Relaxed structures from a DFT study of an N vacancy near the interface of Si3N4 on Si(001)

They can include metastable forms and reference structures, such as a clean host or a free molecule. Learned potentials proposed many of the starting structures, and made any amorphous part.

A periodic cell (H18N71Si163, charge -1), relaxed in r2SCAN:
252
Lattice="11.5491 0 0 0 11.5491 0 0.5542 0.4135 28.1478" pbc="T T T"
H 7.247 2.621 0.114
H 2.295 3.043 0.129
Si 6.574 8.961 0.051
N 6.516 10.648 0.1
N 6.978 3.608 0.162
N 4.141 0.271 0.533
N 0.377 4.133 0.524
N 4.078 4.198 0.618
Si 9.714 0.423 0.803
Si 10.238 4.367 1.024
Si 9.759 8.454 0.958
Si 2.496 0.182 1.158
Si 5.667 3.931 1.275
Si 2.166 4.008 1.308
Si 2.859 7.942 1.368
Si 5.624 11.47 1.386
Si 5.244 7.893 1.584
Si 9.899 2.308 2.288
Si 9.919 6.331 2.287
Si 2.215 6.012 2.541
Si 9.656 10.185 2.489
Si 5.953 1.983 2.571
Si 2.169 2.062 2.601
Si 5.959 5.897 2.578
Si 2.176 9.86 2.57
Si 5.739 9.757 2.932
Si 7.995 6.084 3.741
Si 0.167 2.174 3.819
Si 7.98 2.163 3.759
Si 0.209 6.171 3.782
Si 0.116 9.949 3.79
Si 4.06 2.029 3.987
Si 4.064 5.917 3.989
Si 7.844 9.892 3.959
Si 3.856 9.844 4.217
Si 7.942 4.117 5.109
Si 0.184 4.161 5.114
Si 0.157 0.274 5.231
Si 7.906 7.92 5.229
Si 0.173 8.022 5.204
Si 7.886 0.298 5.256
Si 4.047 3.994 5.298
Si 3.987 7.831 5.37
Si 3.987 0.236 5.47
Si 9.832 4.109 6.523
Si 9.802 0.227 6.631
Si 2.065 4.081 6.565
Si 6.026 4.08 6.553
Si 2.042 7.913 6.646
Si 5.98 7.906 6.609
Si 9.817 7.936 6.595
Si 2.015 0.25 6.703
Si 5.991 0.244 6.682
Si 9.816 2.204 7.931
Si 9.813 5.999 7.944
Si 2.043 2.203 7.993
Si 5.986 2.199 7.982
Si 2.059 5.978 7.965
Si 5.969 5.981 7.953
Si 2.076 9.824 8.003
Si 5.983 9.817 7.982
Si 9.802 9.83 7.993
Si 4.015 2.194 9.297
Si 7.912 2.194 9.327
Si 4.013 5.993 9.288
Si 7.884 5.99 9.315
Si 11.714 5.972 9.342
Si 4.031 9.808 9.318
Si 11.692 2.192 9.359
Si 7.879 9.796 9.366
Si 11.721 9.791 9.374
Si 4.024 0.222 10.599
Si 7.892 0.232 10.623
Si 11.719 0.218 10.642
Si 4.002 4.105 10.684
Si 7.879 4.107 10.722
Si 11.717 4.1 10.749
Si 4.015 7.876 10.706
Si 7.865 7.857 10.745
Si 11.727 7.851 10.755
Si 5.948 0.253 11.934
Si 2.11 0.231 11.963
Si 5.913 4.111 12.049
Si 9.8 11.702 11.979
Si 2.114 4.105 12.101
Si 9.797 4.1 12.096
Si 9.792 7.809 12.11
Si 2.119 7.853 12.127
Si 5.915 7.851 12.108
Si 9.805 2.086 13.273
Si 5.878 2.152 13.321
Si 2.074 9.876 13.332
Si 5.974 9.892 13.281
Si 2.146 2.125 13.357
Si 9.793 9.779 13.357
Si 5.878 5.932 13.566
Si 9.798 5.941 13.598
Si 2.14 5.95 13.607
Si 7.85 2.033 14.53
Si 11.726 2.032 14.595
Si 4.044 10.028 14.577
Si 7.859 9.746 14.678
Si 11.706 9.787 14.713
Si 4.022 2.205 14.797
Si 7.807 5.856 14.924
Si 11.759 5.933 14.989
Si 4.024 5.933 15.121
Si 7.848 11.726 15.919
Si 4.12 8.224 15.977
Si 11.638 11.729 16.021
Si 4.008 0.284 16.126
Si 7.862 3.75 16.078
Si 11.714 3.796 16.097
Si 7.766 7.873 16.15
Si 11.839 7.983 16.244
Si 3.993 3.809 16.579
H 9.609 9.788 17.134
Si 9.677 0.674 17.288
Si 9.79 3.151 17.276
Si 9.739 8.299 17.305
Si 2.358 8.669 17.4
Si 6.026 11.699 17.38
Si 1.988 11.777 17.4
Si 5.902 8.528 17.474
Si 6.168 3.218 17.642
Si 1.806 3.301 17.727
N 6.071 10.134 18.18
N 2.106 10.234 18.257
N 6.28 1.547 18.44
N 1.623 1.631 18.473
N 2.77 7.425 18.553
H 6.388 6.683 18.836
N 5.649 7.376 18.751
N 9.799 3.992 18.86
N 6.645 4.329 18.943
N 1.338 4.517 18.928
H 11.585 7.174 18.894
H 6.799 10.1 18.904
N 4.018 5.083 19.426
Si 4.177 6.817 19.42
N 11.128 9.868 19.432
Si 9.921 11.132 19.404
Si 1.352 7.319 19.544
Si 9.821 8.69 19.613
Si 8.222 4.053 19.666
Si 11.328 4.237 19.741
Si 1.24 10.127 19.791
Si 0.777 1.352 20.041
N 8.748 10.05 20.125
N 10.665 0.847 20.225
Si 6.414 1.667 20.203
Si 5.364 4.284 20.191
Si 2.472 4.874 20.26
H 10.045 1.624 20.428
N 7.821 2.601 20.6
N 0.495 2.912 20.634
N 1.63 8.714 20.562
N 5.1 2.682 20.682
N 1.738 6.309 20.811
H 4.022 10.234 20.825
N 1.587 11.518 20.786
N 9.296 7.728 20.973
H 6.123 8.637 21.002
N 8.386 5.029 21.08
N 10.947 5.058 21.242
N 4.152 7.139 21.194
N 5.984 0.526 21.472
Si 2.573 7.689 21.539
H 6.513 5.765 21.621
Si 8.341 9.167 21.595
N 5.774 5.075 21.672
Si 9.594 6.123 21.679
N 6.616 9.18 21.709
N 3.089 4.35 21.804
N 3.992 10.351 21.839
Si 11.245 3.486 22.023
Si 8.293 3.569 21.986
Si 4.882 1.763 22.135
Si 4.28 5.67 22.244
Si 2.658 11.428 22.199
N 3.168 1.534 22.341
Si 5.698 10.534 22.268
N 9.784 2.759 22.352
H 11.622 8.72 22.549
H 10.952 11.462 22.697
Si 2.508 3.074 22.827
N 11.317 7.906 23.072
N 2.415 7.971 23.134
N 0.82 3.076 23.188
N 8.939 9.464 23.228
N 9.29 6.369 23.412
N 7.992 3.766 23.697
N 2.078 10.728 23.724
N 10.85 11.421 23.71
N 8.215 0.89 23.801
N 5.47 2.009 23.771
Si 9.817 8.028 23.841
Si 9.096 2.363 23.867
N 4.229 5.886 23.953
Si 1.107 7.352 23.977
N 6.042 10.781 23.98
Si 9.2 11.02 24.144
N 1.354 5.726 24.227
N 3.128 3.474 24.341
H 4.441 7.849 24.28
Si 2.674 9.178 24.299
Si 6.589 0.842 24.409
Si 8.407 5.274 24.491
Si 0.758 11.437 24.647
N 4.311 8.777 24.674
Si 11.952 2.692 24.786
Si 2.841 5.112 24.811
H 0.644 5.245 24.794
N 7.069 6.257 24.902
N 10.258 2.441 25.038
Si 4.522 2.772 25.046
Si 5.521 5.586 25.05
N 1.305 1.374 25.264
N 1.414 8.406 25.333
Si 5.562 9.726 25.281
N 10.098 8.362 25.56
N 5.317 4.075 25.822
N 8.798 10.806 25.827
N 11.955 3.962 25.962
N 9.15 4.827 26.005
N 6.583 0.982 26.149
N 11.861 10.7 26.084
N 3.941 1.665 26.22
Si 10.31 3.625 26.26
N 6.993 8.804 26.294
Si 11.67 9.022 26.256
Si 8.822 9.2 26.356
N 2.866 5.049 26.546
Si 6.799 7.028 26.465
N 4.756 10.542 26.512
N 5.208 6.482 26.566
Si 2.261 1.686 26.673
Si 5.038 0.606 26.967
H 4.046 10.004 26.994
Si 7.996 11.916 27.01
Si 4.497 5.01 27.138
Si 1.644 3.93 27.206
H 10.162 3.094 27.603
Si 8.738 5.086 27.707
N 7.893 6.572 27.675
Si 11.996 11.098 27.763
N 9.029 1.267 27.911
N 2.013 11.947 27.894
N 11.621 9.275 28.008
H 8.412 7.338 28.091
H 3.014 8.391 28.081
N 8.861 9.029 28.074

A periodic cell (H18N71Si163, charge +3), relaxed in HSE06:
252
Lattice="11.5491 0 0 0 11.5491 0 0.5542 0.4135 28.1478" pbc="T T T"
N 6.869 3.608 0.019
Si 6.461 9.035 0.038
N 6.398 10.746 0.007
N 11.49 5.122 0.074
N 4.004 4.182 0.525
N 4.127 0.266 0.552
H 0.267 5.935 0.59
Si 9.737 0.441 0.733
Si 9.98 4.582 0.929
Si 9.602 8.489 1.04
Si 2.499 0.135 1.142
Si 5.676 3.932 1.212
Si 2.825 8.018 1.382
Si 5.618 11.517 1.419
Si 2.65 4.136 1.587
Si 5.185 7.945 1.586
Si 9.959 2.398 2.162
Si 9.734 6.403 2.359
Si 2.127 2.071 2.504
Si 5.901 5.923 2.521
Si 9.644 10.268 2.484
Si 5.957 2.031 2.554
Si 2.125 6.139 2.604
Si 2.14 9.897 2.623
Si 5.746 9.791 2.939
Si 8.017 2.227 3.691
Si 0.147 2.256 3.772
Si 7.875 6.116 3.799
Si 0.086 6.186 3.796
Si 0.076 9.993 3.8
Si 4.048 2.074 3.945
Si 4.051 5.931 3.991
Si 7.842 9.951 3.966
Si 3.856 9.885 4.218
Si 7.909 4.132 5.11
Si 0.15 4.193 5.124
Si 0.144 0.338 5.199
Si 7.878 0.371 5.225
Si 7.86 7.977 5.241
Si 0.128 8.058 5.198
Si 4.01 4.011 5.298
Si 3.96 7.872 5.367
Si 3.957 0.283 5.453
Si 5.998 4.087 6.549
Si 9.796 4.131 6.526
Si 9.788 0.277 6.605
Si 2.034 4.107 6.567
Si 2.007 7.932 6.628
Si 5.948 7.939 6.616
Si 9.781 7.957 6.594
Si 1.989 0.291 6.686
Si 5.977 0.304 6.651
Si 9.794 2.228 7.932
Si 5.951 5.998 7.94
Si 9.792 6.02 7.941
Si 2.02 2.228 7.993
Si 5.96 2.223 7.989
Si 2.04 6.004 7.958
Si 2.053 9.853 7.976
Si 5.949 9.866 7.96
Si 9.782 9.867 7.965
Si 3.991 2.209 9.297
Si 7.891 2.21 9.324
Si 3.998 6.008 9.276
Si 7.864 6 9.305
Si 11.696 5.987 9.332
Si 4.005 9.835 9.3
Si 7.857 9.822 9.337
Si 11.671 2.209 9.357
Si 11.7 9.81 9.35
Si 4.004 0.235 10.595
Si 7.873 0.243 10.613
Si 11.704 0.227 10.63
Si 3.987 4.121 10.675
Si 7.865 4.12 10.715
Si 11.705 4.116 10.74
Si 4.004 7.895 10.684
Si 7.847 7.876 10.717
Si 11.712 7.87 10.734
Si 5.933 0.254 11.926
Si 2.094 0.233 11.956
Si 5.901 4.116 12.037
Si 9.785 11.701 11.965
Si 2.102 4.112 12.088
Si 9.786 4.107 12.084
Si 9.776 7.817 12.083
Si 2.107 7.86 12.104
Si 5.904 7.858 12.088
Si 2.139 2.129 13.341
Si 9.805 2.087 13.253
Si 5.874 2.153 13.307
Si 9.778 9.776 13.343
Si 2.063 9.872 13.319
Si 5.966 9.888 13.27
Si 5.874 5.937 13.547
Si 2.132 5.957 13.586
Si 9.787 5.951 13.576
Si 7.854 2.033 14.508
Si 11.723 2.022 14.58
Si 4.036 10.01 14.563
Si 7.849 9.735 14.672
Si 11.694 9.771 14.693
Si 4.017 2.192 14.776
Si 7.803 5.858 14.908
Si 11.75 5.93 14.96
Si 4.02 5.927 15.095
Si 7.85 11.725 15.893
Si 4.116 8.205 15.971
Si 11.643 11.708 15.998
Si 4.01 0.268 16.102
Si 7.882 3.748 16.056
Si 11.715 3.794 16.071
Si 7.75 7.864 16.152
Si 11.827 7.967 16.226
Si 4.002 3.808 16.539
H 9.601 9.782 17.169
Si 9.685 0.658 17.257
Si 9.807 3.133 17.262
Si 9.733 8.285 17.291
Si 6.029 11.699 17.345
Si 2.342 8.644 17.378
Si 1.998 11.745 17.369
Si 5.889 8.538 17.478
Si 6.183 3.217 17.602
Si 1.821 3.295 17.677
N 6.092 10.147 18.159
N 2.122 10.2 18.251
N 1.639 1.623 18.421
N 6.281 1.55 18.413
N 2.746 7.433 18.58
N 5.633 7.441 18.819
H 6.87 10.114 18.826
N 9.828 3.955 18.869
N 6.683 4.313 18.922
N 1.355 4.485 18.919
H 6.364 6.739 18.889
H 11.567 7.186 18.897
N 4.034 5.12 19.431
Si 4.153 6.857 19.438
N 11.162 9.826 19.414
Si 9.956 11.092 19.352
Si 1.338 7.308 19.549
Si 9.869 8.648 19.601
Si 8.249 4.018 19.653
Si 11.354 4.204 19.736
Si 1.262 10.074 19.767
Si 0.792 1.34 19.946
Si 6.428 1.679 20.146
Si 5.404 4.311 20.14
N 8.806 10.007 20.127
N 10.704 0.811 20.177
Si 2.489 4.852 20.225
H 10.072 1.589 20.332
N 7.849 2.562 20.598
N 0.539 2.871 20.629
N 1.608 8.68 20.64
N 5.147 2.711 20.668
N 1.626 11.512 20.704
N 1.673 6.243 20.807
H 6.243 8.8 20.85
N 9.399 7.712 21.023
N 8.411 4.98 21.088
N 4.06 7.16 21.24
H 3.932 9.681 21.232
N 10.961 4.989 21.275
N 5.939 0.523 21.437
N 5.814 5.121 21.602
H 6.576 5.782 21.569
Si 2.438 7.553 21.623
Si 8.416 9.156 21.594
Si 9.608 6.074 21.67
N 6.673 9.207 21.681
N 3.139 4.333 21.772
Si 11.263 3.4 22.004
Si 8.342 3.51 21.981
Si 4.922 1.805 22.099
N 3.992 10.255 22.076
Si 2.615 11.539 22.09
Si 4.325 5.674 22.177
N 3.217 1.556 22.275
Si 5.828 10.571 22.268
N 9.82 2.675 22.366
H 11.659 8.626 22.616
H 10.939 11.511 22.749
Si 2.53 3.068 22.758
N 0.857 3.03 23.194
N 2.398 8.014 23.254
N 8.931 9.452 23.26
N 9.336 6.372 23.403
N 11.413 8.112 23.45
Si 3.223 9.442 23.535
N 2.112 10.789 23.596
N 8.072 3.753 23.709
H 0.841 5.009 23.663
N 8.267 0.91 23.841
N 5.482 2.034 23.762
N 10.847 11.387 23.756
Si 9.19 2.364 23.91
N 1.563 5.668 23.882
N 4.315 5.824 23.886
Si 9.787 8.025 23.906
N 6.112 10.831 23.974
Si 1.144 7.278 24.17
Si 9.196 11 24.163
N 3.096 3.377 24.341
Si 6.635 0.901 24.395
Si 8.462 5.274 24.474
N 4.471 8.826 24.511
Si 0.76 11.226 24.615
Si 2.946 5.051 24.656
H 4.307 7.847 24.701
Si 0.531 2.73 24.84
N 7.106 6.227 24.917
Si 4.521 2.749 25.038
Si 5.557 5.577 25.015
N 10.375 2.465 25.081
N 1.25 1.229 25.338
Si 5.652 9.761 25.261
N 9.9 8.289 25.642
N 5.196 4.105 25.836
N 12.014 4.104 25.922
N 0.877 7.231 25.896
N 8.824 10.832 25.863
N 9.184 4.849 26.008
N 0.585 10.23 25.984
N 6.616 1.059 26.123
N 3.983 1.622 26.257
Si 10.378 3.683 26.261
N 6.95 8.852 26.284
N 2.818 5.293 26.388
Si 6.791 7.066 26.426
Si 11.511 8.621 26.371
Si 8.747 9.24 26.412
Si 2.448 1.058 26.469
N 5.198 6.53 26.501
N 4.774 10.564 26.461
Si 1.13 5.563 26.614
H 4.061 10.01 26.913
Si 8.019 0.428 26.99
Si 5.191 0.556 27.04
Si 4.39 5.118 27.053
H 10.325 3.217 27.646
Si 8.632 5.117 27.649
Si 11.946 10.871 27.65
N 7.821 6.611 27.672
N 9.029 1.333 27.899
N 2.039 11.75 27.85
N 11.457 9.166 28.037
H 7.72 3.043 28.126
H 8.317 7.354 28.145
H 2.942 8.422 28.103
N 8.73 9.099 28.134

A periodic cell (H18N71Si163, charge +2, net moment 1 μB), relaxed in HSE06:
252
Lattice="11.5491 0 0 0 11.5491 0 0.5542 0.4135 28.1478" pbc="T T T"
H 7.158 2.627 0.011
N 6.848 3.601 0.034
N 11.372 5.223 0.009
H 7.738 6.93 -0.001
N 6.411 10.74 0.024
Si 6.464 9.031 0.064
N 4.019 4.165 0.483
N 4.127 0.267 0.557
H 0.204 5.991 0.554
Si 9.74 0.447 0.74
Si 9.949 4.603 0.922
Si 9.604 8.48 1.046
Si 2.497 0.139 1.174
Si 5.627 3.928 1.211
Si 2.495 4.065 1.376
Si 2.805 7.965 1.403
Si 5.616 11.518 1.428
Si 5.173 7.93 1.595
Si 9.974 2.407 2.163
Si 9.733 6.402 2.379
Si 2.175 2.077 2.518
Si 5.879 5.909 2.541
Si 9.65 10.265 2.486
Si 5.948 2.032 2.563
Si 2.171 6.034 2.592
Si 2.157 9.87 2.621
Si 5.741 9.783 2.941
Si 8.018 2.227 3.684
Si 0.178 2.245 3.759
Si 7.864 6.114 3.802
Si 0.124 6.174 3.772
Si 0.092 9.985 3.797
Si 4.046 2.041 3.964
Si 4.032 5.953 4.013
Si 7.842 9.947 3.965
Si 3.861 9.872 4.235
Si 7.913 4.128 5.111
Si 0.158 4.185 5.112
Si 0.157 0.334 5.193
Si 7.885 0.368 5.223
Si 0.144 8.041 5.186
Si 7.863 7.974 5.246
Si 4.016 4.006 5.285
Si 3.983 7.866 5.391
Si 3.983 0.268 5.472
Si 5.997 4.082 6.545
Si 9.808 4.125 6.518
Si 9.8 0.271 6.599
Si 2.043 4.101 6.56
Si 2.017 7.932 6.63
Si 5.962 7.947 6.636
Si 9.795 7.95 6.584
Si 2.002 0.283 6.686
Si 5.995 0.288 6.667
Si 9.801 2.223 7.926
Si 5.96 5.993 7.939
Si 9.8 6.014 7.934
Si 2.026 2.223 7.988
Si 5.969 2.22 7.988
Si 2.046 5.999 7.953
Si 2.057 9.849 7.98
Si 5.974 9.862 7.982
Si 9.793 9.86 7.961
Si 3.997 2.205 9.293
Si 7.9 2.207 9.323
Si 4.004 6.005 9.272
Si 7.873 5.995 9.303
Si 11.703 5.984 9.328
Si 4.014 9.832 9.301
Si 7.877 9.818 9.349
Si 11.677 2.204 9.353
Si 11.707 9.807 9.352
Si 4.009 0.232 10.593
Si 7.885 0.243 10.616
Si 11.708 0.225 10.63
Si 3.993 4.117 10.671
Si 7.874 4.117 10.714
Si 11.71 4.113 10.737
Si 4.01 7.891 10.683
Si 7.859 7.869 10.72
Si 11.718 7.865 10.733
Si 5.94 0.252 11.923
Si 2.099 0.231 11.954
Si 5.907 4.113 12.034
Si 9.793 11.702 11.968
Si 2.107 4.11 12.085
Si 9.793 4.105 12.084
Si 9.784 7.812 12.086
Si 2.113 7.857 12.102
Si 5.911 7.855 12.085
Si 2.143 2.128 13.339
Si 9.81 2.087 13.255
Si 5.879 2.152 13.305
Si 9.782 9.774 13.341
Si 2.067 9.871 13.317
Si 5.971 9.887 13.268
Si 5.879 5.935 13.545
Si 9.793 5.948 13.577
Si 2.137 5.955 13.584
Si 7.858 2.032 14.507
Si 11.728 2.022 14.581
Si 4.041 10.01 14.56
Si 7.853 9.735 14.67
Si 11.698 9.771 14.692
Si 4.021 2.192 14.775
Si 7.807 5.856 14.907
Si 11.755 5.929 14.961
Si 4.024 5.925 15.093
Si 7.852 11.724 15.892
Si 4.118 8.205 15.968
Si 11.645 11.708 15.997
Si 4.013 0.267 16.101
Si 7.882 3.746 16.055
Si 11.716 3.793 16.071
Si 7.753 7.863 16.15
Si 11.828 7.968 16.224
Si 4.004 3.806 16.539
H 9.601 9.782 17.168
Si 9.686 0.658 17.256
Si 9.807 3.133 17.262
Si 9.734 8.285 17.291
Si 6.031 11.698 17.344
Si 2.342 8.646 17.373
Si 1.999 11.746 17.367
Si 5.892 8.536 17.473
Si 6.184 3.214 17.602
Si 1.821 3.294 17.676
N 6.094 10.145 18.157
N 2.121 10.202 18.248
N 6.283 1.548 18.413
N 1.639 1.623 18.421
N 2.747 7.433 18.571
N 5.634 7.438 18.812
H 6.87 10.111 18.826
N 9.826 3.956 18.868
N 6.683 4.312 18.92
N 1.352 4.484 18.916
H 6.364 6.736 18.884
H 11.569 7.188 18.888
N 4.032 5.119 19.421
Si 4.153 6.856 19.432
N 11.161 9.826 19.412
Si 9.955 11.092 19.351
Si 1.339 7.311 19.541
Si 9.866 8.648 19.602
Si 8.247 4.018 19.654
Si 11.352 4.204 19.737
Si 1.262 10.076 19.764
Si 0.791 1.34 19.947
Si 6.427 1.678 20.148
Si 5.401 4.31 20.136
N 8.804 10.008 20.126
N 10.703 0.811 20.175
Si 2.488 4.853 20.219
H 10.072 1.588 20.338
N 7.849 2.562 20.597
N 0.534 2.871 20.626
N 1.61 8.681 20.63
N 5.147 2.711 20.666
N 1.626 11.512 20.704
N 1.672 6.246 20.798
H 6.242 8.81 20.85
N 9.394 7.712 21.021
N 8.41 4.98 21.087
N 4.058 7.162 21.227
H 3.932 9.681 21.241
N 10.959 4.989 21.273
N 5.938 0.523 21.436
N 5.81 5.124 21.593
H 6.575 5.781 21.567
Si 2.437 7.556 21.618
Si 8.415 9.159 21.598
Si 9.606 6.075 21.675
N 6.673 9.212 21.682
N 3.137 4.331 21.758
Si 11.261 3.4 22.005
Si 8.342 3.51 21.983
Si 4.921 1.806 22.101
N 3.992 10.259 22.082
Si 2.612 11.541 22.094
Si 4.32 5.676 22.168
N 3.215 1.56 22.267
Si 5.829 10.575 22.276
N 9.818 2.674 22.365
H 11.648 8.639 22.604
Si 2.526 3.071 22.754
H 10.937 11.516 22.759
N 0.854 3.024 23.19
N 2.396 8.026 23.242
N 8.932 9.457 23.259
N 9.336 6.372 23.404
N 11.407 8.113 23.431
Si 3.223 9.449 23.541
N 2.109 10.797 23.599
N 8.069 3.754 23.705
H 0.812 5.027 23.699
N 8.265 0.913 23.847
N 5.477 2.031 23.762
N 1.559 5.678 23.848
N 10.846 11.392 23.766
Si 9.188 2.367 23.914
N 4.301 5.833 23.867
Si 9.787 8.029 23.908
N 6.109 10.833 23.98
Si 1.143 7.288 24.156
Si 9.195 11.003 24.174
N 3.091 3.385 24.331
Si 6.632 0.903 24.407
Si 8.451 5.276 24.477
N 4.47 8.833 24.515
Si 2.934 5.062 24.645
Si 0.761 11.239 24.628
Si 0.529 2.74 24.843
H 4.276 7.877 24.781
N 7.097 6.238 24.9
Si 4.515 2.757 25.034
Si 5.544 5.592 24.997
N 10.373 2.474 25.081
N 1.25 1.242 25.347
Si 5.65 9.769 25.274
N 9.901 8.296 25.64
N 5.196 4.117 25.805
N 12.004 4.128 25.903
N 0.886 7.25 25.873
N 8.817 10.83 25.868
N 9.161 4.844 26.011
N 0.584 10.24 25.991
N 6.613 1.059 26.132
N 3.978 1.636 26.257
Si 10.372 3.697 26.261
N 6.945 8.854 26.281
N 2.809 5.307 26.368
Si 6.777 7.072 26.416
Si 11.513 8.628 26.372
Si 8.74 9.236 26.418
Si 2.44 1.079 26.493
N 5.181 6.542 26.473
N 4.768 10.575 26.466
Si 1.12 5.583 26.611
Si 8.017 0.426 27.003
Si 5.178 0.57 27.047
Si 4.387 5.116 27.04
H 4.086 10.011 26.952
H 10.339 3.233 27.646
Si 8.601 5.108 27.658
N 7.799 6.606 27.66
Si 11.948 10.876 27.662
N 9.038 1.336 27.894
N 2.037 11.758 27.864
N 11.456 9.166 28.038
H 2.953 8.426 28.113
N 8.731 9.086 28.137
